Relaxed surfaces of ScY2Ga3O9 (P63cm)

Miller indices refer to the conventional cell with roughly a = 5.9 Å, c = 11.6 Å. A slab's termination, or an adsorbate's site, needn't be the most stable one. Unless it was free, the lattice is the bulk crystal's, which may come from another functional.

A (11-20) slab (24 Ga, 72 O, 8 Sc and 16 Y atoms), relaxed in r2SCAN:
120
Lattice="10.3043 0 0 0 11.5392 0 0 0 26.684" pbc="T T F"
O 0 1.459 7.65
O 3.637 1.311 7.944
O 6.667 1.311 7.944
O 3.45 4.89 7.882
O 6.855 4.89 7.882
O 0 4.995 7.892
Ga 0 3.215 8.141
Ga 3.493 3.103 8.213
Ga 6.812 3.103 8.213
Y 1.776 6.167 8.845
Y 8.528 6.167 8.845
Y 1.708 0.537 8.851
Y 8.596 0.537 8.851
Sc 5.152 0.068 8.963
Sc 5.152 5.589 9.013
O 1.728 8.552 9.009
O 8.576 8.552 9.009
O 5.152 9.39 8.978
O 1.731 2.958 9.055
O 8.573 2.958 9.055
O 5.152 3.369 9.161
O 3.722 6.962 9.687
O 6.582 6.962 9.687
Ga 3.466 8.921 9.735
Ga 6.838 8.921 9.735
O 0 10.81 9.665
Ga 0 8.86 9.799
O 3.291 10.863 9.839
O 7.014 10.863 9.839
O 0 6.881 10.037
O 5.152 1.196 10.693
O 1.829 5.034 10.817
O 8.475 5.034 10.817
O 1.502 1.234 10.973
O 8.802 1.234 10.973
Ga 1.703 3.144 10.992
Ga 5.152 3.107 11.049
Ga 8.601 3.144 10.992
O 5.152 5.007 11.048
Sc 0 5.785 11.797
Y 3.442 6.27 11.843
Y 6.862 6.27 11.843
O 3.435 8.732 11.799
O 6.869 8.732 11.799
O 0 9.203 11.759
Sc 0 11.504 11.808
Y 3.41 0.364 11.866
Y 6.894 0.364 11.866
O 3.424 2.893 11.932
O 6.881 2.893 11.932
O 0 3.47 11.869
O 1.503 7.014 12.705
O 8.801 7.014 12.705
Ga 1.684 8.899 12.737
Ga 8.62 8.899 12.737
Ga 5.152 8.922 12.824
O 5.152 10.783 12.78
O 1.742 10.777 12.895
O 8.563 10.777 12.895
O 5.152 7.057 13.11
O 0 1.288 13.574
O 3.41 5.007 13.789
O 6.894 5.007 13.789
Ga 3.468 3.129 13.947
Ga 6.836 3.129 13.947
Ga 0 3.153 13.86
O 0 5.013 13.904
O 3.649 1.244 13.979
O 6.655 1.244 13.979
Y 1.71 0.5 14.841
Y 8.594 0.5 14.841
Y 1.742 6.134 14.818
Y 8.563 6.134 14.818
O 1.728 8.662 14.752
O 8.576 8.662 14.752
O 5.152 9.239 14.815
Sc 5.152 0.016 14.887
O 1.717 2.963 14.885
O 8.587 2.963 14.885
O 5.152 3.433 14.925
Sc 5.152 5.734 14.876
Ga 0 8.877 15.635
O 0 10.777 15.636
O 3.65 7.003 15.711
O 6.655 7.003 15.711
Ga 3.449 8.914 15.692
Ga 6.855 8.914 15.692
O 3.323 10.803 15.867
O 6.982 10.803 15.867
O 0 6.966 15.991
O 5.152 1.112 16.647
O 1.862 5.093 16.845
O 8.443 5.093 16.845
Ga 5.152 3.09 16.885
Ga 1.686 3.151 16.949
Ga 8.619 3.151 16.949
O 1.43 1.192 16.997
O 8.874 1.192 16.997
O 5.152 5.041 17.019
O 0 9.138 17.523
O 3.421 8.728 17.629
O 6.884 8.728 17.629
O 3.424 2.783 17.675
O 6.88 2.783 17.675
O 0 3.621 17.706
Sc 0 5.837 17.721
Sc 0 11.359 17.671
Y 3.376 0.397 17.839
Y 6.929 0.397 17.839
Y 3.444 6.307 17.833
Y 6.861 6.307 17.833
Ga 1.659 8.873 18.471
Ga 8.645 8.873 18.471
Ga 5.152 8.984 18.543
O 1.515 7.081 18.74
O 8.789 7.081 18.74
O 1.703 10.66 18.802
O 8.602 10.66 18.802
O 5.152 10.764 18.792
O 5.152 7.228 19.034

A (21-30) slab (36 Ga, 108 O, 12 Sc and 24 Y atoms), relaxed in r2SCAN:
180
Lattice="11.5392 0 0 0 15.7401 0 0 0 27.7215" pbc="T T F"
O 4.895 12.795 7.716
O 1.258 12.572 7.761
Ga 3.07 12.82 8.052
O 4.884 9.408 8.32
O 1.308 9.591 8.344
Y 6.279 14.47 8.411
O 8.594 14.433 8.504
Y 0.509 14.648 8.46
O 2.829 14.604 8.548
Ga 3.097 9.509 8.642
O 1.457 5.957 8.737
O 10.678 0.619 8.897
O 4.993 6.03 8.963
O 7.063 0.758 9.104
O 9.408 11.236 9.097
Sc 0.105 11.268 9.068
Sc 5.561 11.274 9.136
Ga 8.876 0.413 9.223
Ga 3.214 6.054 9.225
O 3.357 11.322 9.254
O 4.897 2.672 9.6
Y 0.538 7.862 9.607
Y 6.165 7.942 9.581
O 6.947 12.779 9.58
Ga 8.948 12.964 9.617
O 10.904 13.244 9.637
O 1.357 2.449 9.724
O 8.562 7.919 9.738
O 2.954 7.933 9.794
Ga 3.138 2.598 9.979
O 6.959 10.003 10.051
Y 0.548 4.498 10.225
Y 6.157 4.465 10.235
Ga 8.931 9.736 10.163
O 5.08 14.883 10.205
O 10.875 9.592 10.297
O 2.963 4.533 10.439
O 8.553 4.551 10.371
Ga 3.147 15.011 10.361
O 1.208 15.246 10.43
O 10.812 6.333 10.714
Sc 5.822 1.133 10.801
Ga 8.862 6.382 10.845
O 1.208 11.587 10.785
Sc 11.52 1.16 10.854
O 9.2 1.115 11.004
O 3.477 1.025 11.058
O 6.887 6.433 11.079
O 4.993 11.649 11.132
Ga 3.103 11.658 11.125
O 6.977 2.733 11.446
Ga 8.887 3.035 11.467
O 10.806 3.095 11.475
O 5.031 8.357 11.508
Y 6.238 13.494 11.64
O 8.729 13.462 11.565
O 1.234 8.052 11.725
Ga 3.143 8.262 11.707
Y 0.389 13.524 11.656
O 2.919 13.526 11.672
O 7.018 15.535 12.102
O 5.04 4.786 12.179
Y 6.269 10.127 12.227
O 8.731 10.113 12.181
Ga 3.143 4.921 12.324
O 1.218 5.095 12.267
Y 0.368 10.094 12.258
O 2.89 10.119 12.32
O 10.781 15.328 12.327
Ga 8.908 15.391 12.258
O 1.269 1.463 12.656
Sc 5.788 6.741 12.808
O 9.207 6.735 12.773
Sc 11.501 6.73 12.814
O 10.786 11.972 12.845
Ga 3.15 1.457 12.937
O 3.461 6.754 12.885
Ga 8.921 11.984 12.889
O 5.016 1.516 13.009
O 7.05 12.041 13.168
O 8.717 3.37 13.449
O 7.018 8.386 13.43
Ga 8.901 8.568 13.433
Y 6.217 3.342 13.497
Y 0.396 3.36 13.5
O 2.917 3.4 13.528
O 5.006 13.903 13.528
O 10.777 8.652 13.576
Ga 3.129 13.852 13.665
O 1.253 13.686 13.752
O 7.023 5.428 13.969
Ga 8.899 5.261 14.056
O 5.007 10.461 14.145
Y 0.447 0.03 14.225
Y 6.165 0.013 14.221
O 10.776 5.21 14.194
O 8.687 15.713 14.194
O 2.947 0.003 14.273
Ga 3.131 10.545 14.289
O 1.248 10.727 14.292
O 1.28 7.072 14.554
O 10.785 1.857 14.713
Ga 8.92 1.915 14.784
Ga 3.152 7.129 14.832
O 9.231 12.359 14.836
O 5.017 7.141 14.876
Sc 0.018 12.372 14.913
O 3.437 12.378 14.948
Sc 5.732 12.383 14.908
O 7.039 1.91 15.066
O 5.011 3.785 15.394
O 8.66 8.994 15.402
Ga 8.913 14.192 15.398
Ga 3.138 3.722 15.463
Y 0.499 8.986 15.494
O 2.961 9 15.541
Y 6.138 9.019 15.464
O 6.988 14.018 15.455
O 10.809 14.327 15.543
O 1.248 3.578 15.62
O 8.689 5.587 16.05
Ga 8.912 10.851 16.015
O 7.004 11.061 15.997
Y 0.468 5.619 16.081
Y 6.159 5.589 16.065
O 5.037 0.278 16.246
O 2.959 5.651 16.156
O 10.8 10.756 16.213
Ga 3.117 0.338 16.255
O 1.207 0.64 16.276
Ga 8.872 7.455 16.596
O 10.763 7.464 16.589
O 1.117 12.68 16.643
O 3.431 2.258 16.717
O 9.246 2.348 16.664
Sc 0.053 2.24 16.921
Sc 5.75 2.213 16.867
O 6.978 7.526 16.937
Ga 3.093 12.731 16.876
O 5.042 12.78 17.007
O 6.977 3.867 17.292
O 8.732 14.58 17.283
Ga 8.917 4.102 17.36
O 5.105 9.521 17.424
O 2.783 14.562 17.35
O 10.849 4.23 17.516
Y 0.388 14.648 17.486
Y 6.317 14.615 17.496
Ga 3.162 9.377 17.558
Ga 8.908 0.775 17.742
O 1.189 9.11 17.67
O 8.724 11.18 17.928
O 7.127 0.924 17.998
O 2.793 11.194 17.984
O 10.667 0.701 18.122
O 5.134 5.869 18.085
Ga 3.178 6.149 18.105
O 1.178 6.334 18.141
Y 0.395 11.171 18.14
Y 6.307 11.251 18.115
Ga 3.106 2.96 18.499
O 9.126 7.791 18.467
Ga 8.983 13.059 18.497
O 1.294 2.615 18.617
Sc 11.331 7.839 18.586
O 3.638 7.877 18.624
Sc 5.874 7.845 18.654
O 4.908 2.754 18.824
O 10.763 13.083 18.758
O 7.226 13.156 18.985
Ga 8.867 9.605 19.08
O 8.599 4.509 19.174
O 2.824 4.68 19.218
Y 6.278 4.465 19.262
Y 0.51 4.643 19.311
O 7.078 9.522 19.377
O 10.653 9.705 19.401
Ga 8.839 6.293 19.669
O 10.664 6.318 20.006
O 7.027 6.541 19.96

A (10-10) slab (12 Ga, 36 O, 4 Sc and 8 Y atoms), relaxed in r2SCAN with the first 20 atoms held:
60
Lattice="5.9492 0 0 0 11.5392 0 0 0 24.0936" pbc="T T F"
O 1.949 5.013 11.026
O 4 10.782 11.026
Y 0 0.432 11.085
O 0 2.933 11.085
Ga 1.999 3.133 11.113
Y 0 6.202 11.085
O 0 8.702 11.085
Ga 3.95 8.902 11.113
O 2.102 1.246 11.291
O 3.847 7.016 11.291
O 4.719 1.246 12.802
Ga 4.925 3.133 12.802
O 2.975 3.435 12.802
O 5.025 5.013 12.802
Sc 2.975 5.752 12.802
O 1.23 7.016 12.802
Ga 1.024 8.902 12.802
O 2.975 9.205 12.802
O 0.924 10.782 12.802
Sc 2.975 11.522 12.802
O 1.587 1.274 7.572
O 1.935 4.909 7.638
O 4.362 7.043 7.572
O 4.014 10.678 7.638
O 5.748 3.505 7.752
O 0.202 9.275 7.752
Ga 1.629 3.097 7.853
Sc 5.908 5.648 7.855
Ga 4.32 8.867 7.853
Sc 0.042 11.418 7.855
O 5.078 1.196 9.14
O 0.872 6.965 9.14
Y 2.983 0.424 9.234
Y 2.966 6.194 9.234
O 2.935 2.884 9.379
Ga 4.889 3.117 9.366
O 3.014 8.654 9.379
Ga 1.06 8.887 9.366
O 4.855 5.037 9.503
O 1.095 10.807 9.503
O 2.054 1.203 14.295
O 3.895 6.973 14.295
O 0.001 2.988 14.448
O 5.948 8.757 14.448
Ga 1.956 3.145 14.465
Ga 3.993 8.915 14.465
Y 5.942 0.386 14.602
O 1.976 5.069 14.632
Y 0.007 6.156 14.602
O 3.973 10.839 14.632
Ga 4.718 3.159 16.01
Ga 1.231 8.929 16.01
O 2.851 2.854 16.086
O 3.098 8.623 16.086
Y 2.963 0.537 16.157
O 4.785 4.958 16.232
Y 2.986 6.306 16.157
O 1.164 10.728 16.232
O 5.025 1.395 16.439
O 0.925 7.164 16.439
